Relaxed surfaces of BaMg10Al2 (Fmmm)

Miller indices refer to the conventional cell with roughly a = 5.8 Å, b = 14.7 Å, c = 14.7 Å. A slab's termination, or an adsorbate's site, needn't be the most stable one. Unless it was free, the lattice is the bulk crystal's, which may come from another functional.

A (010) slab (4 Al, 2 Ba and 20 Mg atoms), relaxed in r2SCAN with the first 11 atoms held:
26
Lattice="5.849 0 0 2.9245 7.2874 0 0 0 28.709" pbc="T T F"
Mg 5.849 1.563 11.86
Mg 2.925 5.724 11.86
Ba 2.925 0 13.523
Mg 1.462 3.644 13.523
Mg 4.387 3.644 13.523
Mg 5.849 1.563 15.186
Mg 2.925 5.724 15.186
Mg 2.925 2.53 16.159
Mg 5.849 4.757 16.159
Al 1.462 0 17.166
Al 4.387 0 17.166
Mg 2.925 1.682 8.001
Mg 5.849 5.605 8.001
Mg 5.849 2.475 8.843
Mg 2.925 4.813 8.843
Al 1.47 0 9.873
Al 4.379 0 9.873
Mg 2.925 2.565 10.91
Mg 5.849 4.723 10.91
Mg 5.849 2.507 18.193
Mg 2.925 4.78 18.193
Mg 2.925 1.572 19.124
Mg 5.849 5.715 19.124
Mg 1.462 3.644 20.798
Mg 4.387 3.644 20.798
Ba 0 0 20.853

A (010) slab (8 Al, 4 Ba and 40 Mg atoms), relaxed in r2SCAN:
52
Lattice="5.849 0 0 0 14.5747 0 0 0 30.3719" pbc="T T F"
Ba 0 14.515 7.921
Mg 1.453 3.614 8.026
Mg 4.396 3.614 8.026
Mg 2.925 1.43 9.502
Mg 0 5.857 9.535
Mg 2.925 12.798 9.562
Mg 0 9.047 9.704
Mg 2.925 5.009 10.423
Mg 0 2.429 10.532
Mg 2.925 9.742 10.564
Mg 0 12.009 10.573
Al 1.458 14.513 11.501
Al 4.391 14.513 11.501
Al 1.432 7.35 11.613
Al 4.417 7.35 11.613
Mg 2.925 2.566 12.412
Mg 0 4.774 12.47
Mg 2.925 12.009 12.575
Mg 0 9.855 12.654
Mg 0 1.542 13.474
Mg 2.925 5.749 13.492
Mg 0 12.999 13.546
Mg 2.925 8.865 13.599
Mg 1.461 3.656 15.107
Mg 4.388 3.656 15.107
Ba 2.925 0.008 15.156
Ba 0 7.295 15.216
Mg 1.464 10.943 15.265
Mg 4.385 10.943 15.265
Mg 0 1.578 16.773
Mg 2.925 5.712 16.826
Mg 2.925 8.829 16.898
Mg 0 13.036 16.88
Mg 2.925 2.567 17.718
Mg 0 4.722 17.797
Mg 2.925 12.061 17.902
Mg 0 9.853 17.959
Al 1.492 0.062 18.759
Al 4.357 0.062 18.759
Al 1.467 7.226 18.871
Al 4.382 7.226 18.871
Mg 0 2.455 19.808
Mg 2.925 4.722 19.798
Mg 2.925 9.716 19.84
Mg 0 12.297 19.949
Mg 2.925 1.759 20.668
Mg 0 5.511 20.81
Mg 2.925 13.144 20.837
Mg 0 8.718 20.87
Mg 1.472 10.901 22.346
Mg 4.377 10.901 22.346
Ba 2.925 7.227 22.451

A (011) slab (4 Al, 2 Ba and 20 Mg atoms), relaxed in r2SCAN with the first 12 atoms held:
26
Lattice="5.849 0 0 0 10.3049 0 0 0 24.6804" pbc="T T F"
Mg 2.925 0.072 10.256
Al 1.462 2.578 10.551
Al 4.387 2.578 10.551
Mg 1.462 7.73 10.551
Mg 4.387 7.73 10.551
Mg 0 5.083 10.846
Mg 0 0.076 11.628
Mg 2.925 1.501 13.052
Mg 0 2.872 13.057
Ba 2.925 5.153 13.127
Mg 0 7.434 13.198
Mg 2.925 8.806 13.202
Ba 0 0.023 7.88
Mg 2.925 7.982 7.875
Mg 2.925 2.253 7.998
Mg 0 6.632 8.052
Mg 0 3.594 8.176
Mg 2.925 5.091 9.276
Mg 0 10.209 14.857
Mg 0 5.272 15.501
Al 1.512 7.737 15.617
Al 4.337 7.737 15.617
Mg 1.484 2.579 15.8
Mg 4.365 2.579 15.8
Mg 2.925 10.2 16.073
Mg 2.925 5.377 16.604

A (111) slab (6 Al, 3 Ba and 30 Mg atoms), relaxed in r2SCAN with the first 13 atoms held:
39
Lattice="7.851 0 0 1.0894 7.7764 0 0 0 29.6799" pbc="T T F"
Mg 6.308 5.581 12.987
Mg 2.446 2.028 13.373
Mg 5.218 0.734 14.078
Mg 7.306 2.941 14.113
Mg 1.543 5.148 14.148
Al 3.925 6.829 14.113
Mg 4.315 3.853 14.853
Mg 0.454 0.301 15.239
Mg 3.226 0.819 16.619
Mg 6.217 1.994 16.656
Mg 1.357 3.168 16.693
Al 2.836 5.882 16.656
Ba 6.762 5.882 16.656
Mg 8.68 7.674 8.226
Mg 4.462 3.812 8.678
Mg 3.829 6.935 8.914
Mg 7.272 2.776 9.03
Mg 1.629 4.887 8.951
Al 5.06 0.928 9.224
Mg 6.501 5.739 9.789
Mg 2.438 2.053 9.932
Ba 7.847 0 11.612
Mg 5.322 2.679 11.638
Mg 0.58 3.885 11.562
Mg 3.501 5.07 11.607
Al 4.952 7.765 11.568
Mg 4.152 3.677 18.05
Mg 0.284 0.132 18.455
Al 1.766 4.907 19.121
Mg 5.104 1.058 19.242
Mg 7.165 3.329 19.185
Mg 4.195 6.561 19.185
Mg 2.187 1.981 19.855
Mg 7.208 6.212 20.447
Mg 7.27 1.33 21.437
Mg 2.178 6.621 21.488
Al 0.807 3.952 21.565
Mg 3.888 0.133 21.842
Ba 4.543 3.949 21.904

A (001) slab (8 Al, 4 Ba and 40 Mg atoms), relaxed in r2SCAN:
52
Lattice="5.849 0 0 0 14.5719 0 0 0 30.3747" pbc="T T F"
Mg 1.459 0 7.885
Mg 4.39 0 7.885
Mg 0 2.686 9.058
Mg 2.925 4.441 9.095
Mg 2.925 10.131 9.095
Mg 0 11.886 9.058
Mg 0 5.681 9.816
Mg 0 8.891 9.816
Mg 2.925 1.558 10.045
Mg 2.925 13.014 10.045
Al 1.45 3.628 11.537
Al 4.399 3.628 11.537
Ba 2.925 7.286 11.466
Al 1.45 10.944 11.537
Al 4.399 10.944 11.537
Ba 0 0 11.592
Mg 0 5.627 13.044
Mg 0 8.945 13.044
Mg 2.925 1.666 13.153
Mg 2.925 12.906 13.153
Mg 2.925 4.645 14.05
Mg 2.925 9.927 14.05
Mg 0 2.637 14.078
Mg 0 11.935 14.078
Mg 1.46 7.286 15.135
Mg 4.39 7.286 15.135
Mg 1.46 0 15.24
Mg 4.39 0 15.24
Mg 2.925 2.641 16.325
Mg 0 4.649 16.297
Mg 0 9.923 16.297
Mg 2.925 11.931 16.325
Mg 2.925 5.62 17.222
Mg 2.925 8.952 17.222
Mg 0 1.659 17.33
Mg 0 12.913 17.33
Al 1.45 3.658 18.838
Al 4.399 3.658 18.838
Ba 0 7.286 18.783
Al 1.45 10.914 18.838
Al 4.399 10.914 18.838
Ba 2.925 0 18.909
Mg 2.925 5.728 20.33
Mg 2.925 8.844 20.33
Mg 0 1.605 20.559
Mg 0 12.967 20.559
Mg 2.925 2.845 21.28
Mg 0 4.6 21.317
Mg 0 9.972 21.317
Mg 2.925 11.727 21.28
Mg 1.459 7.286 22.49
Mg 4.39 7.286 22.49

A (101) slab (16 Al, 8 Ba and 80 Mg atoms), relaxed in r2SCAN:
104
Lattice="7.8523 0 0 0 29.1438 0 0 0 26.6565" pbc="T T F"
Ba 7.76 0.075 7.908
Mg 3.703 0.035 7.968
Mg 4.103 7.183 8.037
Mg 1.528 8.865 8.523
Mg 1.535 20.229 8.54
Mg 1.536 5.496 8.596
Mg 1.544 23.7 8.599
Mg 2.227 11.77 9.149
Mg 2.209 17.306 9.098
Mg 2.247 26.613 9.208
Mg 2.273 2.606 9.295
Al 7.327 10.662 9.409
Al 7.313 18.43 9.358
Al 7.328 25.54 9.421
Al 7.348 3.658 9.484
Mg 4.464 9.852 9.682
Mg 4.443 19.183 9.676
Mg 4.463 4.607 9.813
Mg 5.323 12.827 9.78
Mg 5.335 16.237 9.76
Mg 4.429 24.654 9.813
Mg 5.311 27.561 10.043
Mg 5.298 1.662 10.07
Mg 2.914 14.546 10.348
Mg 3.008 21.912 10.409
Ba 6.808 21.931 10.485
Ba 6.83 7.215 10.635
Mg 2.828 7.243 10.699
Mg 2.829 0.015 10.828
Mg 0.283 12.954 11.025
Mg 0.286 16.16 11.005
Mg 0.295 27.57 11.33
Mg 0.294 1.6 11.369
Mg 1.224 19.215 11.63
Mg 1.226 9.896 11.714
Mg 1.238 24.563 11.699
Mg 1.237 4.615 11.794
Al 6.211 10.931 11.941
Al 6.209 18.17 11.902
Al 6.215 3.626 12.098
Al 6.209 25.561 12.058
Mg 3.355 17.178 12.222
Mg 3.361 11.943 12.257
Mg 3.34 2.614 12.515
Mg 3.335 26.546 12.481
Mg 4.229 20.208 12.615
Mg 4.234 8.932 12.739
Mg 4.254 23.507 12.699
Mg 4.258 5.646 12.818
Mg 1.784 14.567 13.103
Ba 5.682 14.568 13.2
Mg 1.749 21.863 13.179
Mg 1.747 7.291 13.477
Ba 5.665 29.14 13.456
Mg 1.711 29.139 13.553
Mg 7.09 20.218 13.838
Mg 7.114 23.504 13.917
Mg 7.119 5.636 14.042
Mg 7.094 8.935 13.957
Mg 0.156 17.186 14.142
Mg 0.161 11.974 14.175
Mg 0.141 2.606 14.435
Mg 0.135 26.515 14.399
Al 5.139 10.99 14.598
Al 5.132 18.198 14.558
Al 5.137 25.503 14.716
Al 5.139 3.598 14.754
Mg 2.259 19.187 14.862
Mg 2.27 24.468 14.942
Mg 2.272 4.643 15.026
Mg 2.257 9.991 14.958
Mg 3.201 12.998 15.326
Mg 3.202 16.172 15.287
Mg 3.212 27.526 15.631
Mg 3.209 1.588 15.652
Mg 0.666 14.587 15.828
Mg 0.667 21.815 15.957
Ba 4.518 21.787 16.021
Mg 0.488 7.34 16.248
Ba 4.54 7.36 16.171
Mg 0.582 29.118 16.308
Mg 6.036 12.989 16.614
Mg 6.05 16.234 16.587
Mg 6.919 10.083 16.843
Mg 6.885 19.179 16.843
Mg 6.013 1.665 16.896
Mg 6.025 27.399 16.876
Mg 6.905 4.611 16.98
Mg 6.884 24.424 16.975
Al 4.02 10.968 17.236
Al 4 18.23 17.172
Al 4.02 25.234 17.248
Al 4.035 3.858 17.298
Mg 1.249 12.041 17.448
Mg 1.222 17.178 17.361
Mg 1.268 26.342 17.507
Mg 1.287 2.734 17.558
Mg 1.961 5.657 18.117
Mg 1.951 9.128 18.057
Mg 1.96 20.068 18.06
Mg 1.967 23.436 18.134
Mg 7.245 21.755 18.62
Ba 3.587 14.647 18.749
Mg 7.644 14.607 18.688

A (110) slab (16 Al, 8 Ba and 80 Mg atoms), relaxed in r2SCAN:
104
Lattice="7.851 0 0 0 29.1495 0 0 0 26.6562" pbc="T T F"
Ba 0.03 0.023 7.697
Al 3.597 0.009 8.078
Al 3.964 7.328 8.283
Mg 1.714 5.677 8.384
Mg 1.711 8.981 8.428
Mg 1.719 23.432 8.52
Mg 1.693 20.195 8.565
Mg 2.373 2.542 9.011
Mg 7.349 3.748 9.043
Mg 7.349 25.41 9.045
Mg 2.368 26.618 8.954
Mg 7.292 10.799 9.176
Mg 2.301 17.096 9.243
Mg 7.278 18.329 9.184
Mg 2.326 12.027 9.281
Mg 5.23 1.598 9.822
Mg 4.265 4.775 9.77
Mg 4.289 9.851 9.793
Mg 5.234 27.581 9.834
Mg 4.214 24.483 9.899
Mg 5.198 12.99 10.005
Mg 5.201 16.128 10.035
Mg 4.233 19.188 9.964
Ba 6.78 21.86 10.428
Ba 6.816 7.292 10.461
Al 2.876 21.833 10.635
Al 2.823 0.008 10.683
Al 2.798 7.312 10.731
Al 2.875 14.564 10.8
Mg 0.386 1.568 11.119
Mg 0.395 27.589 11.099
Mg 0.361 13.037 11.24
Mg 0.365 16.091 11.23
Mg 1.355 4.761 11.556
Mg 1.342 9.825 11.649
Mg 1.344 24.357 11.584
Mg 1.332 19.346 11.667
Mg 6.214 3.653 11.861
Mg 6.243 25.512 11.887
Mg 6.211 10.934 11.975
Mg 6.243 18.2 12.009
Mg 3.231 2.554 12.307
Mg 3.217 26.592 12.317
Mg 3.197 12.037 12.478
Mg 3.196 17.118 12.48
Mg 4.174 5.759 12.762
Mg 4.161 8.835 12.799
Mg 4.173 20.325 12.802
Mg 4.173 23.393 12.759
Ba 5.686 -0.003 13.244
Al 1.782 29.144 13.245
Al 1.751 7.287 13.297
Al 1.711 14.569 13.411
Ba 5.658 14.572 13.412
Al 1.742 21.862 13.359
Mg 7.171 5.75 13.854
Mg 7.171 8.819 13.897
Mg 7.17 20.334 13.894
Mg 7.183 23.41 13.857
Mg 0.297 2.543 14.176
Mg 0.296 26.612 14.178
Mg 0.276 12.017 14.339
Mg 0.262 17.128 14.35
Mg 5.101 3.625 14.647
Mg 5.133 25.509 14.681
Mg 5.101 10.938 14.769
Mg 5.13 18.228 14.795
Mg 2.161 4.771 14.989
Mg 2.151 24.4 15.008
Mg 2.149 9.783 15.072
Mg 2.139 19.335 15.1
Mg 3.129 1.516 15.426
Mg 3.133 27.611 15.417
Mg 3.108 16.143 15.537
Mg 3.099 13.014 15.557
Al 0.695 21.887 15.925
Al 0.619 29.138 15.856
Al 0.618 7.259 16.021
Al 0.671 14.583 15.974
Ba 4.564 7.285 16.228
Ba 4.529 21.866 16.196
Mg 6.144 1.553 16.621
Mg 7.111 4.613 16.692
Mg 6.146 27.564 16.651
Mg 7.131 9.908 16.757
Mg 6.11 13.007 16.823
Mg 6.114 16.173 16.834
Mg 7.08 19.349 16.887
Mg 7.055 24.426 16.863
Mg 1.193 2.521 17.413
Mg 1.168 26.602 17.376
Mg 4.066 3.755 17.472
Mg 4.052 25.374 17.48
Mg 3.995 10.835 17.612
Mg 1.12 17.117 17.645
Mg 3.995 18.323 17.613
Mg 1.126 12.044 17.702
Mg 1.801 5.62 18.091
Mg 1.774 8.857 18.136
Mg 1.782 23.556 18.229
Mg 1.779 20.252 18.273
Al 7.38 21.903 18.373
Al 7.748 14.583 18.578
Ba 3.463 14.597 18.959

A (012) slab (8 Al, 4 Ba and 40 Mg atoms), relaxed in r2SCAN with the first 21 atoms held:
52
Lattice="5.849 0 0 2.9245 16.2925 0 0 0 28.8024" pbc="T T F"
Mg 2.925 15.067 12.06
Mg 1.462 1.63 12.243
Mg 4.387 1.63 12.243
Ba 5.849 9.776 12.243
Mg 2.925 4.485 12.426
Mg 2.925 7.59 12.897
Mg 5.849 6.287 13.327
Mg 5.849 15.504 13.36
Al 4.387 13.034 13.872
Al 7.311 13.034 13.872
Mg 5.849 3.489 14.418
Mg 2.925 10.564 14.385
Mg 2.925 2.186 14.848
Mg 2.925 5.291 15.319
Ba 0 0 15.502
Mg 1.462 8.146 15.502
Mg 4.387 8.146 15.502
Mg 5.849 11.002 15.685
Mg 5.849 14.106 16.156
Mg 5.849 5.728 16.619
Mg 2.925 12.803 16.586
Mg 2.925 6.923 8.083
Mg 5.849 5.56 8.252
Mg 5.849 8.547 8.808
Ba 2.925 3.355 8.87
Mg 4.392 11.436 8.89
Mg 7.306 11.436 8.89
Mg 2.925 14.148 9.198
Mg 5.849 0.979 9.619
Mg 5.849 16.045 10.109
Mg 2.925 9.075 10.2
Al 1.453 6.536 10.645
Al 4.396 6.536 10.645
Mg 5.849 4.034 11.023
Mg 5.849 13.246 11.176
Mg 2.925 11.955 11.571
Al 1.441 3.255 17.143
Al 4.408 3.255 17.143
Mg 2.925 0.703 17.556
Mg 2.925 9.968 17.609
Mg 5.849 8.72 18.021
Ba 2.925 6.485 18.838
Mg 5.849 11.845 18.789
Mg 5.849 1.301 18.93
Mg 4.367 14.676 18.871
Mg 7.331 14.676 18.871
Mg 5.849 4.332 19.6
Mg 2.925 2.869 19.694
Mg 2.925 12.171 19.91
Al 4.312 9.666 20.233
Al 7.386 9.666 20.233
Mg 5.849 7.319 20.759

A (100) slab (8 Al, 4 Ba and 40 Mg atoms), relaxed in r2SCAN:
52
Lattice="10.3049 0 0 0.002 10.3049 0 0 0 27.4981" pbc="T T F"
Mg 2.729 2.727 7.929
Al 2.742 7.56 8.292
Ba 5.239 5.184 9.171
Mg 0.039 7.955 9.209
Mg 2.224 10.235 9.153
Mg 7.933 0.075 9.326
Mg 10.219 2.319 9.277
Mg 1.561 5.208 9.436
Mg 5.176 1.492 9.607
Mg 5.017 8.851 9.565
Mg 8.959 5.076 9.783
Mg 7.707 7.722 10.646
Al 7.737 2.566 10.825
Mg 2.516 2.532 10.852
Al 2.507 7.776 10.962
Ba 10.289 10.301 12.219
Mg 6.644 0.073 12.287
Mg 5.198 2.921 12.299
Mg 7.366 5.097 12.317
Mg 2.893 5.195 12.292
Mg 0.044 6.641 12.321
Mg 5.098 7.393 12.286
Mg 3.654 10.254 12.325
Mg 10.226 3.63 12.359
Al 2.547 7.728 13.708
Mg 7.734 7.76 13.669
Mg 2.581 2.608 13.83
Al 7.698 2.575 13.79
Mg 5.075 8.783 15.139
Mg 8.045 0.042 15.206
Mg 5.195 1.489 15.177
Mg 10.249 2.241 15.212
Mg 8.805 5.101 15.173
Mg 1.493 5.226 15.211
Mg 0.046 8.073 15.199
Mg 2.215 10.249 15.181
Ba 5.136 5.149 15.279
Al 7.658 2.623 16.536
Mg 7.67 7.684 16.646
Al 2.585 7.719 16.673
Mg 2.554 2.569 16.852
Mg 3.807 10.228 17.715
Mg 10.169 3.699 17.933
Mg 0.024 6.644 17.892
Mg 6.713 0.056 18.062
Mg 2.782 5.227 18.173
Mg 5.067 7.472 18.221
Ba 0.085 0.031 18.327
Mg 5.191 2.802 18.289
Mg 7.375 5.083 18.345
Al 7.893 2.407 19.206
Mg 7.882 7.88 19.569

A (131) slab (6 Al, 3 Ba and 30 Mg atoms), relaxed in r2SCAN with the first 16 atoms held:
39
Lattice="7.8523 0 0 -3.2676 10.9262 0 0 0 27.1331" pbc="T T F"
Al 6.218 0.605 11.52
Mg 0.659 6.068 11.52
Mg -2.009 10.55 11.994
Mg 0.17 2.99 12.302
Mg 3.134 4.525 12.371
Mg 6.035 5.393 13.147
Al 5.129 2.627 13.33
Mg -0.431 8.09 13.33
Ba 3.495 8.09 13.33
Mg 0.956 10.788 13.512
Mg 7.124 0.729 14.288
Mg 2.237 2.265 14.357
Mg 1.147 5.63 14.665
Al 4.04 4.65 15.139
Mg -1.52 10.113 15.139
Mg -0.919 3.669 15.613
Mg 2.894 1.868 7.957
Mg 5.23 0.249 8.726
Mg -1.091 10.008 8.922
Mg 0.309 1.312 9.485
Mg 1.781 3.999 9.65
Ba 5.69 3.988 9.574
Mg 3.13 6.757 9.935
Al 3.977 9.504 9.923
Mg -1.829 7.591 10.671
Mg 1.085 9.144 10.804
Mg 3.337 1.625 11.087
Mg 1.001 8.619 15.848
Mg -1.995 7.009 15.851
Al 2.904 6.622 16.799
Mg 3.885 9.493 16.807
Ba 4.587 1.175 17.11
Mg 0.738 1.267 17.081
Mg 2.07 3.888 17.177
Mg 0.113 6.228 17.827
Mg 5.068 4.791 17.865
Mg -0.983 9.215 18.091
Al 1.813 8.523 18.537
Mg 4.546 7.518 18.98
